Relaxed structures: I41/amd HfSiO4(110) on P4/nmm AgLaOS(001)

3 cells of HfSiO4(110) on 5 of AgLaOS(001), with [001] along [110]; the film is strained by +3.0% and −3.9% in the plane and +0.1% along its normal. The learned potential PET-MAD placed the film on the substrate, for up to three pairs of terminations. DFT then relaxed up to 6 Å on each side of the interface, with the rest of the substrate held and the rest of the film rigid, and the same atoms of each slab alone.

The interface (20 Ag, 24 Hf, 20 La, 116 O, 20 S and 24 Si atoms), relaxed in r2SCAN+rVV10:
224
Lattice="4.0521 4.0521 0 -12.1564 8.1043 0 0 0 51.2" pbc="T T F"
Ag -4.05 4.048 6.813
Ag 0.002 4.048 6.813
Ag -8.102 8.1 6.813
Ag -4.05 8.1 6.813
Ag -8.102 12.152 6.813
S -0.01 2.021 8.016
S -8.114 6.073 8.016
S -4.062 6.073 8.016
S -0.01 6.073 8.016
S -8.114 10.125 8.016
La -2.028 4.052 9.665
La 2.024 4.052 9.665
La -10.132 8.104 9.665
La -6.08 8.104 9.665
La -2.028 8.104 9.665
O -2.027 2.026 10.882
O 2.026 2.026 10.882
O -4.053 4.051 10.855
O -0.001 4.051 10.855
O 4.051 4.051 10.855
O -6.079 6.078 10.882
O -2.027 6.078 10.882
O -8.105 8.103 10.855
O -4.053 8.103 10.855
O -6.079 10.13 10.882
La 0 2.026 12.111
La -8.104 6.078 12.111
La -4.052 6.078 12.111
La 0 6.078 12.111
La -8.104 10.13 12.111
S -6.078 4.052 13.646
S -2.026 4.052 13.646
S 2.026 4.052 13.646
S -10.13 8.104 13.646
S -6.078 8.104 13.646
Ag 0 0 15.384
Ag -2.026 2.026 15.384
Ag 2.026 2.026 15.384
Ag -4.052 4.052 15.384
Ag 0 4.052 15.384
Ag -6.078 6.078 15.384
Ag -2.026 6.078 15.384
Ag -8.104 8.104 15.384
Ag -4.052 8.104 15.384
Ag -6.078 10.13 15.384
S 0 2.026 17.122
S -8.104 6.078 17.122
S -4.052 6.078 17.122
S 0 6.078 17.122
S -8.104 10.13 17.122
La -6.078 4.052 18.658
La -2.026 4.052 18.658
La 2.026 4.052 18.658
La -10.13 8.104 18.658
La -6.078 8.104 18.658
O -0.004 0.003 19.884
O -2.026 2.022 19.923
O 2.024 2.027 19.895
O -4.057 4.05 19.892
O 0.005 4.054 19.89
O -6.076 6.076 19.894
O -2.025 6.083 19.925
O -8.104 8.105 19.864
O -4.047 8.101 19.884
O -6.078 10.131 19.881
La 0.018 2.023 21.139
La -8.109 6.084 21.111
La -4.071 6.082 21.138
La 0.002 6.077 21.122
La -8.098 10.124 21.112
S -6.082 8.054 22.726
S -10.127 8.155 22.737
S 2.052 3.876 22.81
S -2.022 4.048 22.772
S -6.106 4.246 22.829
Ag -1.958 1.93 23.894
Ag -2.086 6.173 23.87
Ag -6.07 10.128 23.872
Ag -9.811 10.138 24.241
Ag -6.415 6.091 24.254
O -0.014 0.328 26.136
O -2.696 2.452 26.149
O -1.379 5.695 26.147
O -4.06 7.819 26.138
O -6.832 7.129 26.188
O -9.398 9.123 26.19
Si -0.012 6.101 26.929
Si -5.418 7.458 26.934
Si -10.813 8.795 26.934
Hf -7.443 5.401 27.149
Hf -2.037 4.075 27.197
Hf -8.788 10.851 27.15
O 1.341 2.081 27.838
O -5.417 6.069 27.841
O -4.07 3.42 27.857
O -0.005 4.73 27.859
O -10.824 7.431 27.868
O -5.409 8.824 27.867
O -1.257 2.743 28.56
O 2.587 4.065 28.55
O -2.819 5.407 28.558
O -8.221 6.757 28.551
O -2.61 8.138 28.552
O -8.011 9.497 28.553
Si -1.359 1.373 29.407
Hf 0.675 3.395 29.378
Hf -4.749 4.754 29.378
Si -2.716 6.777 29.407
Si -8.116 8.127 29.395
Hf -6.089 10.152 29.378
O -0.004 1.485 30.256
O 1.343 5.311 30.264
O -4.069 6.662 30.258
O -1.364 6.889 30.263
O -9.466 8.016 30.26
O -6.765 8.236 30.259
O 2.019 2.611 30.84
O -3.384 3.959 30.837
O -0.688 4.189 30.84
O -6.091 5.536 30.842
O -4.734 9.359 30.843
O -7.442 10.945 30.845
Si -2.036 4.074 31.714
Si -7.439 5.425 31.714
Hf -0.012 6.101 31.713
Hf -5.415 7.452 31.713
Hf -10.818 8.802 31.713
Si -8.79 10.828 31.714
O -2.167 2.733 32.595
O 3.492 4.067 32.592
O -1.911 5.418 32.592
O -7.313 6.769 32.592
O -3.517 8.136 32.595
O -8.92 9.487 32.595
O 0.534 2.059 33.153
O -4.869 3.409 33.153
O 0.791 4.743 33.157
O -4.612 6.094 33.157
O -10.015 7.445 33.157
O -6.22 8.812 33.153
Hf -1.361 1.375 34.035
Si 0.664 3.4 34.035
Si -4.739 4.75 34.035
Hf -2.712 6.778 34.035
Hf -8.115 8.128 34.035
Si -6.089 10.153 34.035
O -0.672 3.262 34.92
O 2.003 3.535 34.917
O -6.075 4.613 34.92
O -3.4 4.886 34.917
O -8.803 6.237 34.917
O -7.426 10.016 34.92
O 0.004 0.56 35.468
O -2.724 2.185 35.471
O -1.347 5.963 35.468
O -6.75 7.313 35.468
O -4.075 7.588 35.471
O -9.478 8.938 35.471
Hf -2.038 4.075 36.353
Hf -7.441 5.425 36.353
Si -0.01 6.1 36.354
Si -5.413 7.451 36.354
Si -10.816 8.802 36.354
Hf -8.792 10.828 36.353
O 1.466 2.041 37.232
O -3.937 3.392 37.232
O -0.141 4.759 37.235
O -5.543 6.11 37.235
O -10.946 7.461 37.235
O -5.287 8.795 37.232
O -1.235 2.717 37.797
O 2.56 4.085 37.793
O -2.843 5.436 37.793
O -8.246 6.786 37.793
O -2.586 8.12 37.797
O -7.989 9.471 37.797
Si -1.362 1.374 38.675
Hf 0.665 3.401 38.674
Hf -4.738 4.752 38.674
Si -2.713 6.776 38.675
Si -8.115 8.127 38.675
Hf -6.089 10.155 38.674
O -0.017 1.488 39.55
O 1.347 5.31 39.552
O -4.056 6.661 39.552
O -1.367 6.891 39.55
O -9.459 8.011 39.552
O -6.77 8.242 39.55
O 2.019 2.604 40.118
O -3.384 3.955 40.118
O -0.686 4.195 40.121
O -6.089 5.545 40.121
O -4.735 9.358 40.118
O -7.44 10.948 40.121
Si -2.036 4.074 40.975
Si -7.439 5.425 40.975
Hf -0.013 6.102 41.022
Hf -5.416 7.453 41.022
Hf -10.819 8.804 41.022
Si -8.79 10.828 40.975
O -2.134 2.711 41.831
O 3.458 4.09 41.829
O -1.945 5.441 41.829
O -7.348 6.791 41.829
O -3.484 8.113 41.831
O -8.887 9.464 41.831
O 0.695 2.039 42.539
O -4.708 3.39 42.539
O 0.627 4.768 42.55
O -4.776 6.118 42.55
O -10.179 7.469 42.55
O -6.059 8.793 42.539
Hf -1.362 1.373 43.193
Hf -2.713 6.775 43.193
Hf -8.116 8.126 43.193
Si 0.663 3.399 43.505
Si -4.74 4.75 43.505
Si -6.09 10.153 43.505
O -0.677 2.925 44.3
O 2.01 3.865 44.295
O -6.08 4.276 44.3
O -3.393 5.216 44.295
O -8.796 6.567 44.295
O -7.431 9.679 44.3

The strained slab of I41/amd HfSiO4(110) alone (24 Hf, 96 O and 24 Si atoms), relaxed in r2SCAN+rVV10:
144
Lattice="4.0521 4.0521 0 -12.1564 8.1043 0 0 0 32" pbc="T T F"
O -0.009 0.244 6.911
O -2.706 2.503 6.913
O -1.36 5.647 6.911
O -6.762 6.998 6.911
O -4.057 7.906 6.913
O -9.46 9.256 6.913
Si -0.008 6.102 7.696
Si -5.411 7.453 7.696
Si -10.814 8.804 7.696
Hf -2.034 4.076 7.996
Hf -7.437 5.427 7.996
Hf -8.788 10.83 7.996
O 1.312 2.068 8.649
O -4.091 3.419 8.649
O -5.442 8.822 8.649
O 0.021 4.737 8.653
O -5.382 6.088 8.653
O -10.785 7.438 8.653
O -1.26 2.743 9.368
O 2.593 4.061 9.366
O -2.81 5.412 9.366
O -8.213 6.763 9.366
O -2.61 8.145 9.368
O -8.013 9.496 9.368
Si -1.359 1.375 10.22
Hf 0.668 3.401 10.179
Hf -4.735 4.752 10.178
Si -2.71 6.778 10.22
Si -8.113 8.129 10.22
Hf -6.086 10.155 10.178
O -0.007 1.49 11.072
O 1.343 5.312 11.075
O -4.059 6.662 11.075
O -1.358 6.893 11.072
O -9.462 8.013 11.075
O -6.761 8.243 11.072
O 2.024 2.61 11.643
O -3.379 3.96 11.643
O -0.687 4.191 11.645
O -6.09 5.542 11.645
O -4.729 9.363 11.643
O -7.44 10.945 11.645
Si -2.033 4.077 12.52
Si -7.436 5.427 12.52
Hf -0.009 6.103 12.52
Hf -5.412 7.454 12.52
Hf -10.815 8.804 12.52
Si -8.787 10.83 12.52
O -2.163 2.735 13.401
O 3.496 4.07 13.398
O -1.907 5.42 13.398
O -7.31 6.771 13.398
O -3.514 8.138 13.401
O -8.917 9.489 13.401
O 0.537 2.061 13.959
O -4.866 3.412 13.959
O 0.794 4.745 13.963
O -4.609 6.096 13.963
O -10.012 7.447 13.963
O -6.216 8.815 13.959
Hf -1.358 1.377 14.841
Si 0.668 3.402 14.841
Si -4.735 4.753 14.841
Hf -2.709 6.78 14.841
Hf -8.112 8.131 14.841
Si -6.086 10.155 14.841
O -0.669 3.264 15.726
O 2.006 3.538 15.723
O -6.072 4.615 15.726
O -3.397 4.888 15.723
O -8.8 6.239 15.723
O -7.422 10.018 15.726
O 0.007 0.562 16.274
O -2.721 2.187 16.277
O -1.343 5.965 16.274
O -6.746 7.316 16.274
O -4.072 7.59 16.277
O -9.475 8.941 16.277
Hf -2.035 4.077 17.16
Hf -7.438 5.428 17.16
Si -0.007 6.103 17.16
Si -5.41 7.453 17.16
Si -10.813 8.804 17.16
Hf -8.789 10.831 17.16
O 1.469 2.044 18.038
O -3.933 3.394 18.038
O -0.137 4.761 18.041
O -5.54 6.112 18.041
O -10.943 7.463 18.041
O -5.284 8.797 18.038
O -1.232 2.719 18.603
O 2.563 4.087 18.599
O -2.84 5.438 18.599
O -8.242 6.788 18.599
O -2.583 8.122 18.603
O -7.986 9.473 18.603
Si -1.358 1.376 19.481
Hf 0.668 3.403 19.481
Hf -4.735 4.754 19.481
Si -2.709 6.779 19.481
Si -8.112 8.129 19.481
Hf -6.086 10.157 19.481
O -0.013 1.491 20.357
O 1.35 5.312 20.359
O -4.053 6.663 20.359
O -1.364 6.894 20.357
O -9.456 8.014 20.359
O -6.767 8.244 20.357
O 2.022 2.607 20.925
O -3.381 3.957 20.925
O -0.683 4.197 20.927
O -6.086 5.548 20.927
O -4.732 9.36 20.925
O -7.437 10.95 20.927
Si -2.033 4.077 21.781
Si -7.436 5.427 21.781
Hf -0.01 6.104 21.829
Hf -5.412 7.455 21.829
Hf -10.815 8.806 21.829
Si -8.786 10.83 21.781
O -2.13 2.713 22.638
O 3.461 4.092 22.635
O -1.942 5.443 22.635
O -7.345 6.793 22.635
O -3.481 8.116 22.638
O -8.884 9.466 22.638
O 0.698 2.041 23.345
O -4.705 3.392 23.345
O -6.055 8.795 23.345
O 0.63 4.77 23.356
O -4.773 6.12 23.356
O -10.176 7.471 23.356
Hf -1.359 1.375 23.999
Hf -2.71 6.778 23.999
Hf -8.113 8.128 23.999
Si 0.667 3.402 24.312
Si -4.736 4.752 24.312
Si -6.087 10.155 24.312
O -0.674 2.928 25.107
O 2.013 3.868 25.101
O -6.077 4.278 25.107
O -3.39 5.218 25.101
O -8.793 6.569 25.101
O -7.428 9.681 25.107
